Relaxed surfaces of Y5In2O2 (Imma)

Miller indices refer to the conventional cell with roughly a = 6.8 Å, b = 18.7 Å, c = 6.8 Å. A slab's termination, or an adsorbate's site, needn't be the most stable one. Unless it was free, the lattice is the bulk crystal's, which may come from another functional.

A (231) slab (16 In, 16 O and 40 Y atoms), relaxed in r2SCAN+rVV10 with the first 25 atoms held:
72
Lattice="10.4335 0 0 2.2232 14.9338 0 0 0 26.2706" pbc="T T F"
Y 4.57 1.244 11.379
In 5.301 8.289 11.487
O 2.191 5.798 11.783
Y 7.408 5.798 11.783
Y 8.52 13.264 11.783
In 9.515 3.306 12.08
Y 10.246 10.351 12.188
O 6.236 0.434 12.544
Y 1.229 0.594 12.529
Y 2.341 8.061 12.529
In 5.394 13.061 12.744
Y 4.321 5.109 13.058
O 2.207 10.366 13.135
Y 8.304 0.688 13.212
In 9.454 7.671 13.527
Y 0.962 5.204 13.742
O 6.389 5.363 13.727
Y 2.074 12.671 13.742
Y 4.602 10.38 14.083
In 3.11 2.491 14.191
O 0 0 14.487
Y 5.217 0 14.487
Y 6.328 7.467 14.487
In 9.547 12.442 14.784
Y 8.054 4.554 14.892
In 1.239 4.359 8.236
Y 3.451 1.893 8.316
Y 4.249 9.689 8.261
O 8.7 2.115 8.565
Y 8.484 4.215 8.776
Y 7.036 7.697 8.915
In 7.5 14.075 8.902
Y 9.863 11.706 9.046
Y 0.245 1.507 9.184
O 4.547 11.5 9.416
In 11.768 9.07 9.477
Y 3.529 6.4 9.606
Y 4.582 13.801 9.647
O 8.433 6.254 9.807
Y 7.45 1.175 9.944
In 5.432 3.891 10.039
O 2.332 1.26 10.409
Y 6.555 10.99 10.398
Y 10.553 6.379 10.506
O 8.77 11.237 10.836
In 11.702 13.724 10.786
Y 2.161 3.585 11.017
Y 3.079 11.089 11.06
Y 11.749 9.657 15.226
Y 10.467 2.201 15.261
O 6.081 9.498 15.449
In 3.138 7.009 15.473
Y 4.318 14.338 15.783
O 10.292 4.533 15.862
Y 8.29 9.779 15.926
In 7.208 1.892 16.237
Y 5.176 4.631 16.324
O 6.433 14.5 16.474
Y 10.259 6.935 16.621
In 3.092 11.645 16.795
Y 11.338 14.274 16.764
O 10.291 9.216 16.858
Y 1.943 4.297 17.09
Y 4.955 8.992 17.216
In 7.345 6.665 17.367
Y 8.045 13.222 17.437
Y 4.137 1.598 17.478
O 3.925 3.706 17.703
In 0.964 1.445 18.043
Y 9.173 3.898 17.953
Y 10.624 11.067 18.06
O 10.082 13.127 18.13

A (121) slab (12 In, 12 O and 30 Y atoms), relaxed in r2SCAN+rVV10 with the first 18 atoms held:
54
Lattice="9.5281 0 0 -0.0349 10.4334 0 0 0 27.1832" pbc="T T F"
Y 9.272 0.219 11.888
In 7.079 5.156 11.975
In 2.484 5.08 12.124
Y 5.055 10.389 12.402
O 4.649 2.022 12.971
Y 4.782 7.029 13.031
Y 2.417 1.954 13.103
O 0.184 1.886 13.235
Y 0.017 7.312 13.176
Y 9.272 3.953 13.805
In 2.315 9.261 14.082
In 7.248 9.185 14.231
Y 5.09 3.689 14.318
Y 2.417 5.942 15.15
Y 0.052 0.866 15.222
O 0.035 6.083 15.222
O 4.799 6.083 15.222
Y 7.181 6.224 15.295
In 7.136 7.348 8.017
In 2.404 7.346 8.082
Y 7.134 4.135 8.482
Y 2.561 4.078 8.639
Y 0.026 9.502 8.711
O 9.367 4.247 8.904
Y 4.734 9.593 8.882
O 4.76 4.194 8.981
In 7.162 1.035 9.806
Y 0.039 6.29 9.775
Y 4.767 6.308 9.763
In 2.378 1.055 9.969
Y 9.512 3.074 10.676
Y 4.953 2.972 10.874
Y 7.159 8.31 10.899
O -0.012 8.423 10.976
Y 2.379 8.48 11.026
O 4.78 8.426 11.055
In 2.305 3.006 16.13
Y 4.563 8.457 16.105
In 7.294 2.921 16.359
Y 0.271 8.221 16.596
O 9.417 10.308 17.232
Y 0.036 4.893 17.431
Y 4.862 5.183 17.403
Y 7.208 10.283 17.544
O 4.96 9.96 17.696
Y 4.394 1.687 17.89
In 2.477 6.926 18.318
In 7.233 7.072 18.398
Y 0.629 1.536 18.554
O 4.81 3.595 19.085
O 0.433 3.613 19.229
Y 6.978 3.519 19.371
Y 4.737 8.69 19.426
Y 2.586 4.017 19.6

A (011) slab (16 In, 16 O and 40 Y atoms), relaxed in r2SCAN+rVV10:
72
Lattice="10.4335 0 0 -4.3187 12.7117 0 0 0 28.0074" pbc="T T F"
O 8.008 2.719 8.026
Y 6.019 2.05 8.081
Y 3.826 8.384 8.243
In 3.055 11.618 8.644
In 5.183 5.353 8.655
Y 9.276 1.371 9.137
Y 8.192 4.558 9.14
Y 6.066 10.988 9.147
Y 7.182 7.691 9.152
O 4.242 1.445 9.346
O 2.079 7.789 9.382
Y 2.15 0.741 9.748
Y -0.021 7.068 9.747
In -1.163 10.238 10.04
In 1.014 3.886 10.069
Y 5.265 0.013 10.752
Y 4.183 3.194 10.771
Y 1.969 9.528 10.84
O -2.134 6.376 10.874
Y 3.049 6.351 10.855
O -4.291 12.706 10.874
In 5.199 8.855 11.402
In 7.354 2.497 11.509
Y 6.19 5.642 12.01
Y 4.024 12.005 12.013
O 4.102 4.922 12.222
O 1.931 11.304 12.203
Y 0.139 1.839 12.349
Y -0.927 4.973 12.352
Y -2.012 8.197 12.358
Y -3.082 11.346 12.354
In 3.113 1.064 13.106
In 0.944 7.403 13.134
Y 0.27 10.762 13.499
Y 2.477 4.353 13.552
O 0.017 3.544 14.008
O -2.145 9.912 13.999
Y 8.036 2.694 14.508
Y 5.829 9.103 14.456
In 7.362 6.053 14.873
In 5.193 12.392 14.902
Y -0.115 5.26 15.649
Y 0.954 2.11 15.653
Y -1.2 8.483 15.655
Y -2.266 11.617 15.659
O 6.375 2.152 15.805
O 4.204 8.534 15.786
Y 4.282 1.451 15.995
Y 2.116 7.814 15.998
In 0.952 10.96 16.498
In 3.107 4.602 16.605
O 2.163 0.751 17.134
O 0.006 7.08 17.133
Y 6.337 3.928 17.167
Y 5.257 7.105 17.153
Y 4.123 10.262 17.237
Y 7.36 0.731 17.256
In -3.141 9.57 17.938
In -0.964 3.218 17.967
Y 0.041 0.003 18.26
Y -2.106 6.388 18.261
O 6.227 5.667 18.625
O 4.064 12.011 18.661
Y 2.24 2.468 18.86
Y 1.124 5.765 18.856
Y 0.114 8.899 18.868
Y -0.97 12.085 18.87
In 5.251 1.839 19.363
In 3.123 8.103 19.353
Y 4.48 5.073 19.764
Y 2.287 11.406 19.926
O 0.298 10.737 19.982

A (010) slab (8 In, 8 O and 20 Y atoms), relaxed in r2SCAN+rVV10 with the first 18 atoms held:
36
Lattice="6.7126 0 0 0 6.762 0 0 0 31.7663" pbc="T T F"
Y 1.678 1.691 12.132
Y 5.034 1.691 12.132
O 0 0 12.291
O 3.356 3.381 12.291
Y 1.678 5.072 12.45
Y 5.034 5.072 12.45
In 0 3.5 14.598
In 3.356 6.643 14.598
Y 0 0.41 14.834
Y 3.356 2.971 14.834
O 3.356 3.592 16.932
Y 1.678 5.072 16.932
Y 5.034 5.072 16.932
O 0 6.551 16.932
Y 0 0.41 19.031
Y 3.356 2.971 19.031
In 0 3.5 19.267
In 3.356 6.643 19.267
Y 1.678 1.691 7.56
Y 5.034 1.691 7.56
O 0 0.363 7.768
O 3.356 3.018 7.768
Y 3.356 3.723 9.751
Y 0 6.42 9.751
In 3.356 0.107 9.958
In 0 3.274 9.958
Y 1.678 5.072 21.496
Y 5.034 5.072 21.496
O 0 0.026 21.558
O 3.356 3.355 21.558
Y 1.678 1.691 21.682
Y 5.034 1.691 21.682
In 0 3.42 23.783
In 3.356 6.723 23.783
Y 3.356 3.438 24.054
Y 0 6.705 24.054

A (011) slab (8 In, 8 O and 20 Y atoms), relaxed in r2SCAN+rVV10 with the first 14 atoms held:
36
Lattice="6.7126 0 0 3.3563 9.8789 0 0 0 27.5221" pbc="T T F"
In 6.713 7.671 11.505
Y 3.356 7.63 12.082
O 3.356 5.446 12.217
Y 1.678 0.728 12.361
Y 5.034 0.728 12.361
In 6.713 3.284 13.103
Y 3.356 3.687 13.518
O 3.356 1.157 14.004
Y 6.713 8.507 14.489
In 3.356 8.909 14.905
Y 1.678 1.586 15.646
Y 5.034 1.586 15.646
O 6.713 6.747 15.79
Y 6.713 4.563 15.925
O 6.713 8.416 8.038
Y 6.713 6.316 8.095
In 3.356 6.579 8.645
Y 5.034 9.169 9.164
Y 8.391 9.169 9.164
O 6.713 4.429 9.365
Y 6.713 2.227 9.722
In 3.356 2.171 10.075
Y 5.034 4.947 10.784
Y 8.391 4.947 10.784
O 6.713 0.009 10.876
In 3.356 4.441 16.57
O 6.713 2.315 17.107
Y 5.038 7.26 17.188
Y 8.388 7.26 17.188
In 3.356 0.138 17.964
Y 6.713 0.06 18.254
O 3.356 7.72 18.646
Y 1.624 2.947 18.827
Y 5.089 2.947 18.827
In 6.713 5.574 19.348
Y 3.356 5.878 19.795

A (181) slab (20 In, 20 O and 50 Y atoms), relaxed in r2SCAN+rVV10 with the first 29 atoms held:
90
Lattice="9.5281 0 0 4.6243 21.1962 0 0 0 25.7798" pbc="T T F"
Y 7.041 16.983 10.946
Y 0.291 0.854 11.13
Y 9.441 14.702 11.704
Y 9.511 4.174 11.847
In 7.009 9.554 11.822
In 11.704 20.14 11.798
In 2.414 9.404 11.896
In 7.108 19.99 11.871
Y 4.677 14.842 11.99
Y 9.202 7.494 12.564
Y 7.076 12.561 12.747
O 9.379 2.166 12.825
Y 5.02 6.975 12.817
Y 7.146 2.032 12.89
O 4.694 12.631 12.89
O 9.458 12.631 12.89
O 4.914 1.899 12.955
Y 11.84 12.7 13.033
Y 4.368 18.286 12.963
Y 9.714 17.767 13.216
Y 4.712 10.42 13.79
In 2.28 5.271 13.909
In 6.975 15.857 13.884
Y 9.406 21.087 13.933
In 7.213 5.121 13.982
In 11.907 15.707 13.957
Y 9.476 10.559 14.076
Y 4.473 3.211 14.65
Y 2.347 8.278 14.833
Y 10.51 12.492 7.495
In 11.748 18.031 7.88
Y 9.527 2.151 7.982
In 7.054 17.982 7.966
Y 7.191 11.028 8.425
Y 9.323 15.778 8.432
Y 7.175 21.15 8.536
O 9.367 11.168 8.575
Y 4.697 15.801 8.616
Y 6.926 0.073 8.804
O 0.164 0.152 8.885
O 5.203 10.389 8.888
O 4.707 0 9.063
Y 8.295 6.181 9.111
Y 5.031 4.816 9.4
Y 4.63 19.069 9.53
In 2.251 3.291 9.607
Y 5.07 8.36 9.586
In 7.346 3.002 9.82
In 6.998 13.841 9.818
Y 9.41 19.008 9.836
In 11.845 13.833 9.892
Y 4.502 11.661 10.483
Y 2.266 6.355 10.724
O 4.475 6.431 10.73
Y 9.695 11.338 10.711
Y 11.808 16.887 10.7
O 9.528 6.217 10.816
Y 4.428 1.403 10.854
O 9.438 16.87 10.914
O 4.636 16.976 10.87
Y 9.871 2.644 14.925
O 4.754 8.277 14.895
O 9.479 8.391 14.878
Y 7.107 18.896 15.042
O 9.372 19.05 14.963
Y 7.103 8.378 15.067
O 4.894 18.817 15.073
Y 4.861 13.627 15.287
Y 9.28 13.96 15.365
Y 9.499 6.228 15.921
In 7.073 11.411 15.882
In 6.938 1.064 15.955
In 11.91 11.401 15.966
In 2.515 0.754 16.192
Y 4.748 6.189 16.248
Y 4.249 16.899 16.186
Y 13.868 20.445 16.388
O 9.584 4.046 16.712
Y 10.583 19.155 16.678
O 4.593 3.91 16.893
O 4.124 14.871 16.911
Y 7.361 3.982 16.971
Y 4.686 9.466 17.141
Y 2.209 4.103 17.246
Y 9.528 9.437 17.21
O 10.051 14.511 17.156
Y 11.887 13.961 17.706
Y 4.765 1.916 17.805
In 2.308 7.278 17.798
In 7.183 7.199 17.878

A (031) slab (24 In, 24 O and 60 Y atoms), relaxed in r2SCAN+rVV10 with the first 38 atoms held:
108
Lattice="13.4253 0 0 3.3563 13.7493 0 0 0 28.9954" pbc="T T F"
O 6.713 4.988 12.215
O 13.425 4.988 12.215
In 6.713 8.953 12.716
In 13.425 8.953 12.716
Y 3.356 9.502 12.898
Y 10.069 9.502 12.898
Y 1.678 6.343 13.239
Y 5.034 6.343 13.239
Y 8.391 6.343 13.239
Y 11.747 6.343 13.239
O 6.713 13.266 13.499
O 13.425 13.266 13.499
In 3.356 3.343 13.837
In 10.069 3.343 13.837
Y 6.713 3.574 14.368
Y 13.425 3.574 14.368
Y 1.678 0.608 14.498
Y 5.034 0.608 14.498
Y 8.391 0.608 14.498
Y 11.747 0.608 14.498
O 3.356 7.483 14.498
O 10.069 7.483 14.498
Y 6.713 11.391 14.628
Y 13.425 11.391 14.628
In 3.356 11.622 15.159
In 10.069 11.622 15.159
O 6.713 1.7 15.497
O 13.425 1.7 15.497
Y 5.034 8.623 15.756
Y 8.391 8.623 15.756
Y 11.747 8.623 15.756
Y 15.103 8.623 15.756
Y 3.356 5.464 16.097
Y 10.069 5.464 16.097
In 6.713 6.013 16.28
In 13.425 6.013 16.28
O 6.713 9.977 16.78
O 13.425 9.977 16.78
Y 3.371 4.23 8.258
Y 10.055 4.227 8.256
O 13.426 0.036 8.352
In 6.713 3.825 8.367
In 13.425 3.869 8.366
Y 1.725 1.225 8.589
Y 4.972 1.222 8.603
Y 8.453 1.222 8.605
Y 11.701 1.224 8.591
O 6.717 8.255 9.11
O 13.42 8.258 9.115
In 6.793 12.186 9.299
In 13.344 12.187 9.299
Y 8.346 9.428 9.802
Y 11.79 9.431 9.801
O 3.372 2.467 9.943
O 10.054 2.467 9.945
Y 5.096 9.416 9.851
Y 15.04 9.422 9.851
Y 3.359 12.445 10.035
Y 6.717 6.425 10.139
Y 13.421 6.433 10.156
Y 10.067 12.465 10.332
In 3.357 6.576 10.487
In 10.068 6.576 10.489
O 3.357 10.374 10.908
O 10.068 10.37 10.922
Y 1.683 3.641 11.158
Y 11.743 3.64 11.159
Y 5.024 3.663 11.168
Y 8.402 3.663 11.169
Y 3.342 0.558 11.544
Y 10.084 0.559 11.543
In 13.425 1.127 11.821
In 6.713 1.217 11.839
In 10.068 0 17.157
In 3.357 0.089 17.175
Y 6.698 0.657 17.452
Y 13.44 0.658 17.452
Y 5.03 11.325 17.837
Y 8.395 11.325 17.836
Y 11.736 11.303 17.827
Y 15.114 11.302 17.828
O 3.355 4.591 18.088
O 10.07 4.595 18.074
In 3.355 8.39 18.509
In 10.07 8.39 18.507
Y 10.071 2.5 18.664
Y 6.717 8.532 18.839
Y 13.421 8.54 18.856
Y 3.354 2.52 18.961
Y 1.617 5.549 19.145
Y 5.098 5.544 19.144
O 3.341 12.499 19.053
O 10.084 12.499 19.05
Y 8.348 5.534 19.195
Y 11.792 5.537 19.193
In 6.793 2.778 19.696
In 13.345 2.78 19.697
O 6.718 6.707 19.881
O 13.421 6.71 19.885
Y 4.987 13.74 20.407
Y 8.437 13.741 20.404
Y 11.685 13.743 20.39
Y 15.166 13.743 20.392
O 3.356 1.18 20.643
In 6.713 11.096 20.63
In 13.425 11.14 20.628
Y 3.341 10.735 20.737
Y 10.083 10.738 20.739

A (141) slab (16 In, 16 O and 40 Y atoms), relaxed in r2SCAN+rVV10 with the first 29 atoms held:
72
Lattice="9.5281 0 0 4.6942 13.3019 0 0 0 28.6819" pbc="T T F"
O 9.379 3.345 12.575
In 11.808 6.634 12.63
Y 11.875 9.779 12.565
In 11.774 13.265 12.611
Y 7.146 3.239 12.679
In 7.213 6.514 12.747
O 4.729 9.89 12.679
O 9.493 9.89 12.679
In 7.178 13.146 12.727
O 4.914 3.132 12.782
Y 7.111 10 12.793
Y 4.473 4.91 13.98
Y 9.511 8.073 14.227
Y 4.782 1.533 14.341
Y 4.438 11.871 14.299
Y 9.819 4.496 14.383
Y 4.747 8.294 14.455
Y 9.784 11.457 14.702
Y 7.146 6.367 15.889
In 7.044 9.853 15.935
O 9.344 13.235 15.9
In 7.079 3.221 15.955
O 4.764 6.477 16.003
O 9.528 6.477 16.003
Y 7.111 13.128 16.003
In 2.484 3.101 16.071
Y 2.382 6.588 16.117
In 11.977 9.733 16.052
O 4.879 13.022 16.107
Y 8.171 6.892 7.888
Y 4.805 8.624 7.891
Y 9.553 1.879 8.082
Y 5.178 4.981 8.502
In 2.372 3.436 9.117
O 4.426 6.886 9.213
Y 7.238 13.186 9.169
Y 11.748 6.661 9.27
Y 6.948 0.017 9.386
In 7.155 9.871 9.4
In 11.81 9.914 9.352
O 0.186 0.187 9.518
In 7.259 3.099 9.493
O 9.513 6.638 9.484
O 4.712 0.101 9.635
Y 4.73 11.427 10.729
Y 9.462 4.829 10.838
Y 4.461 2.015 10.904
Y 9.292 8.277 10.935
Y 4.948 7.899 11.121
Y 9.469 11.653 11.105
Y 9.83 1.494 11.465
Y 9.266 1.541 17.272
Y 4.78 4.679 17.543
Y 4.647 11.413 17.616
Y 5.19 0.985 17.784
Y 9.181 8.367 17.842
Y 9.585 4.878 17.905
Y 5.037 8.055 17.958
O 4.877 2.89 19.009
In 7.135 6.206 19.127
In 6.888 13.255 19.138
O 9.396 2.915 19.168
In 2.471 6.413 19.218
Y 2.666 3.031 19.268
O 4.669 9.838 19.259
Y 11.912 9.604 19.383
O 9.773 9.752 19.376
Y 7.025 3.136 19.507
In 12.065 12.93 19.768
Y 9.051 11.506 20.189
Y 9.664 1.431 20.736
Y 5.376 10.993 20.845

A (101) slab (12 In, 12 O and 30 Y atoms), relaxed in r2SCAN+rVV10 with the first 18 atoms held:
54
Lattice="9.5281 0 0 -4.764 9.2823 0 0 0 27.5821" pbc="T T F"
In 2.35 2.307 12.414
In 2.35 6.975 12.414
Y 0.052 0.159 12.498
Y 0.052 4.641 12.498
Y 0.052 9.123 12.498
In 7.283 2.307 12.581
In -2.245 6.975 12.581
Y 4.543 2.543 14.591
Y 4.543 6.739 14.591
O -0.08 4.641 14.731
O 0.07 0 14.879
O 4.834 0 14.879
Y 7.216 0.159 14.879
Y -2.312 4.641 14.879
Y -2.312 9.123 14.879
O 4.983 4.641 15.028
Y 0.361 2.543 15.168
Y 0.361 6.739 15.168
Y 4.879 4.641 7.543
Y 4.777 0.035 7.676
Y 4.777 9.248 7.676
In 7.072 2.185 7.785
In -2.456 7.097 7.785
In 2.468 2.336 7.921
In 2.468 6.946 7.921
O 4.701 4.641 9.723
Y -0.237 2.534 9.868
Y -0.237 6.748 9.868
O 0.021 0.04 10.106
Y 2.416 0.182 10.062
Y 2.467 4.641 10.077
Y 2.416 9.101 10.062
O 0.021 9.243 10.106
Y 5.104 2.519 10.266
O 0.244 4.641 10.289
Y 5.104 6.763 10.266
In 7.159 2.3 17.188
In -2.369 6.982 17.188
Y 4.84 0.118 17.264
Y 4.829 4.641 17.278
Y -4.688 9.164 17.264
In 2.539 2.286 17.385
In 2.539 6.996 17.385
Y -0.29 2.612 19.485
Y -0.29 6.671 19.485
O 4.881 0.032 19.603
O 4.768 4.641 19.58
O -4.647 9.251 19.603
Y 2.447 4.641 19.66
Y 2.474 0.269 19.759
Y 5.222 2.457 19.814
O 0.28 4.641 19.834
Y 5.222 6.825 19.814
Y 2.474 9.013 19.759

A (031) slab (12 In, 12 O and 30 Y atoms), relaxed in r2SCAN+rVV10 with the first 18 atoms held:
54
Lattice="6.7126 0 0 3.3563 13.7493 0 0 0 28.4948" pbc="T T F"
In 6.713 8.953 12.215
Y 3.356 9.502 12.398
Y 1.678 6.343 12.739
Y 5.034 6.343 12.739
O 6.713 13.266 12.998
In 3.356 3.343 13.336
Y 6.713 3.574 13.867
Y 1.678 0.608 13.997
Y 5.034 0.608 13.997
O 3.356 7.483 13.997
Y 6.713 11.391 14.127
In 3.356 11.622 14.658
O 6.713 1.7 14.996
Y 5.034 8.623 15.256
Y 8.391 8.623 15.256
Y 3.356 5.464 15.596
In 6.713 6.013 15.779
O 6.713 9.977 16.28
Y 3.356 4.218 7.766
In 6.713 3.836 7.872
Y 1.75 1.233 8.118
Y 4.962 1.233 8.118
O 6.713 8.275 8.602
In 6.713 12.211 8.797
Y 5.085 9.444 9.312
Y 8.34 9.444 9.312
O 3.356 2.462 9.479
Y 6.713 6.454 9.65
Y 3.356 12.474 9.781
In 3.356 6.592 9.988
O 3.356 10.394 10.422
Y 1.689 3.682 10.663
Y 5.023 3.682 10.663
Y 3.356 0.587 11.059
In 6.713 1.214 11.326
O 6.713 5.014 11.759
In 3.356 0.083 16.662
Y 6.713 0.692 16.963
Y 5.032 11.337 17.323
Y 8.394 11.337 17.323
O 3.356 4.611 17.589
In 3.356 8.4 18.004
Y 6.713 8.554 18.337
Y 3.356 2.526 18.426
O 3.356 12.475 18.596
Y 1.623 5.564 18.653
Y 5.09 5.564 18.653
In 6.713 2.816 19.174
O 6.713 6.729 19.374
Y 5.002 13.748 19.906
Y 8.423 13.748 19.906
O 3.356 1.199 20.124
In 6.713 11.101 20.122
Y 3.356 10.711 20.236

A (172) slab (24 In, 24 O and 60 Y atoms), relaxed in r2SCAN+rVV10 with the first 41 atoms held:
108
Lattice="14.153 0 0 1.6624 14.9399 0 0 0 27.0965" pbc="T T F"
In 2.259 7.257 11.446
Y 9.595 12.757 11.476
O 12.561 6.209 11.635
Y 6.316 13.679 11.635
In 8.71 5.161 11.825
Y 3.036 14.602 11.795
Y 11.643 4.038 12.014
In 0.802 2.981 12.302
O 4.52 3.948 12.258
Y 1.997 10.542 12.308
Y 12.683 11.485 12.253
Y 3.857 1.844 12.632
O 10.934 1.844 12.632
In 6.913 0.707 12.961
Y 10.847 7.143 13.01
Y 7.381 8.086 12.955
O 4.857 14.68 13.006
Y 11.887 14.59 13.249
In 14.82 13.467 13.439
Y 6.341 4.026 13.469
Y 3.062 4.949 13.628
O 10.969 12.419 13.628
Y 13.935 5.871 13.787
In 7.118 11.37 13.817
Y 10.052 10.247 14.007
Y 9.429 2.754 14.245
Y 12.895 1.811 14.301
In 13.363 9.19 14.295
O 2.928 10.157 14.25
Y 2.266 8.053 14.624
O 9.342 8.053 14.624
Y 5.789 14.295 14.948
O 1.603 5.949 14.998
In 5.321 6.917 14.954
Y 9.256 13.352 15.003
Y 8.633 5.859 15.242
In 11.566 4.736 15.431
Y 4.749 10.235 15.461
O 7.715 3.688 15.621
Y 1.47 11.158 15.621
Y 12.343 12.08 15.78
Y 9.531 0.951 7.869
Y 2.453 6.375 7.892
In 13.717 7.712 8.158
O 3.183 8.325 8.22
Y 6.139 2.291 8.349
Y 7.721 13.724 8.347
Y 8.86 4.421 8.393
In 5.779 5.466 8.377
O 9.483 6.436 8.414
Y 3.347 13.949 8.412
In 11.789 3.233 8.883
O 1.764 4.396 8.928
Y 1.75 9.742 8.899
Y 12.518 10.644 8.907
O 8.231 2.29 8.971
Y 0.975 2.28 9.148
In 3.746 0.905 9.504
Y 7.987 7.465 9.528
Y 11.217 6.564 9.601
Y 4.634 8.186 9.827
O 1.818 14.849 9.792
In 11.941 13.787 9.925
Y 14.9 12.786 10.08
Y 14.266 5.261 10.18
In 4.051 11.643 10.235
O 7.814 12.754 10.204
Y 3.622 4.315 10.259
Y 7.054 10.645 10.601
O 14.231 10.618 10.627
Y 12.444 0.967 10.898
In 10.244 9.537 10.876
Y 9.021 1.968 11
O 6.579 8.529 10.957
Y 13.545 8.396 11.246
In 4.008 2.69 15.734
Y 6.799 1.482 16.018
O 13.727 1.386 16.293
Y 7.826 8.927 16.344
In 10.057 0.383 16.377
Y 11.255 8.083 16.562
O 7.669 14.243 16.57
Y 14.876 14.204 16.663
Y 6.058 4.638 17.038
Y 2.56 5.602 16.956
Y 1.563 1.785 17.1
O 14.144 12.084 17.058
In 3.717 13.212 17.082
Y 7.032 12.057 17.167
In 9.948 11.055 17.297
O 5.982 9.968 17.459
Y 12.349 2.514 17.729
Y 9.086 3.337 17.669
In 2.433 8.957 17.695
Y 5.211 7.608 18.11
Y 4.446 0.104 18.3
In 8.422 6.56 18.271
O 12.313 7.367 18.257
Y 9.426 14.149 18.343
O 4.391 5.485 18.351
O 10.832 3.496 18.844
In 0.493 4.328 18.929
Y 14.27 7.514 18.937
Y 4.458 10.848 18.857
Y 14.615 11.236 18.903
Y 11.374 5.541 18.965
In 6.513 2.168 19.097
Y 3.724 3.666 19.358

A (111) slab (20 In, 20 O and 50 Y atoms), relaxed in r2SCAN+rVV10 with the first 36 atoms held:
90
Lattice="9.5281 0 0 4.7291 19.1661 0 0 0 28.0291" pbc="T T F"
In 7.009 8.553 11.765
Y 9.167 17.959 12.022
O 9.608 15.818 12.121
Y 4.712 6.272 12.264
Y 11.84 15.855 12.264
O 4.545 15.892 12.408
Y 4.985 13.75 12.506
In 2.414 3.99 12.764
In 7.009 4.032 12.926
Y 9.167 13.894 13.066
Y 4.712 1.93 13.379
O 4.694 11.359 13.418
O 9.458 11.359 13.418
Y 11.84 11.513 13.379
Y 9.476 1.622 13.457
Y 7.076 11.205 13.457
Y 9.749 8.824 13.77
In 11.907 18.687 13.91
In 6.975 18.729 14.072
Y 4.403 8.968 14.33
O 4.844 6.827 14.428
Y 7.076 6.864 14.572
Y 4.677 16.447 14.572
O 9.309 6.901 14.715
Y 9.749 4.76 14.814
In 11.907 14.165 15.071
In 6.975 14.207 15.233
Y 4.403 4.903 15.373
O 4.694 2.368 15.725
O 9.458 2.368 15.725
Y 7.076 2.522 15.686
Y 4.677 12.105 15.686
Y 2.312 2.214 15.765
Y 9.441 11.797 15.765
Y 9.714 19 16.078
In 7.143 9.696 16.218
Y 9.472 4.649 7.657
In 2.307 2.861 8.437
In 7.153 2.809 8.465
Y 9.48 0.537 8.688
Y 4.772 0.432 8.767
In 7.217 17.584 9.428
In 11.788 17.493 9.577
O 9.492 5.574 9.745
Y 2.478 5.836 9.739
Y 6.942 5.893 9.695
Y 9.368 15.221 9.919
O 4.732 5.603 10.075
Y 4.787 3.393 10.36
Y 9.4 3.394 10.642
In 7.21 12.838 10.647
In 11.78 13.079 10.783
Y 2.354 1.169 11.029
Y 9.502 10.812 11.038
Y 7.109 0.939 11.122
O 4.733 1.126 11.136
O 9.51 1.055 11.09
Y 4.687 10.665 11.089
Y 4.968 17.822 11.497
In 2.381 8.516 11.626
Y 9.411 6.417 11.858
In 11.772 9.805 16.389
Y 13.967 19.136 16.586
O 4.807 16.92 16.789
Y 9.474 7.532 16.878
O 9.226 17.066 16.905
Y 9.851 15.07 17.135
Y 7.081 17.008 17.091
In 7.199 5.198 17.297
In 2.197 5.303 17.509
Y 4.284 14.953 17.63
O 9.404 12.506 17.985
O 4.644 12.559 17.997
Y 4.633 2.829 18.056
Y 9.494 3.053 18.061
Y 7.078 12.921 18.051
Y 11.79 12.317 18.207
In 2.259 0.818 18.524
In 7.05 1.042 18.493
Y 5.067 10.115 18.531
Y 9.032 10.275 18.837
O 9.543 8.139 19.064
Y 2.327 8.178 19.168
Y 5.073 6.155 19.283
O 4.469 8.23 19.33
Y 9.098 6.065 19.859
O 9.242 3.897 20.147
O 4.671 3.998 20.061
Y 2.45 3.876 20.288
Y 6.998 3.521 20.363
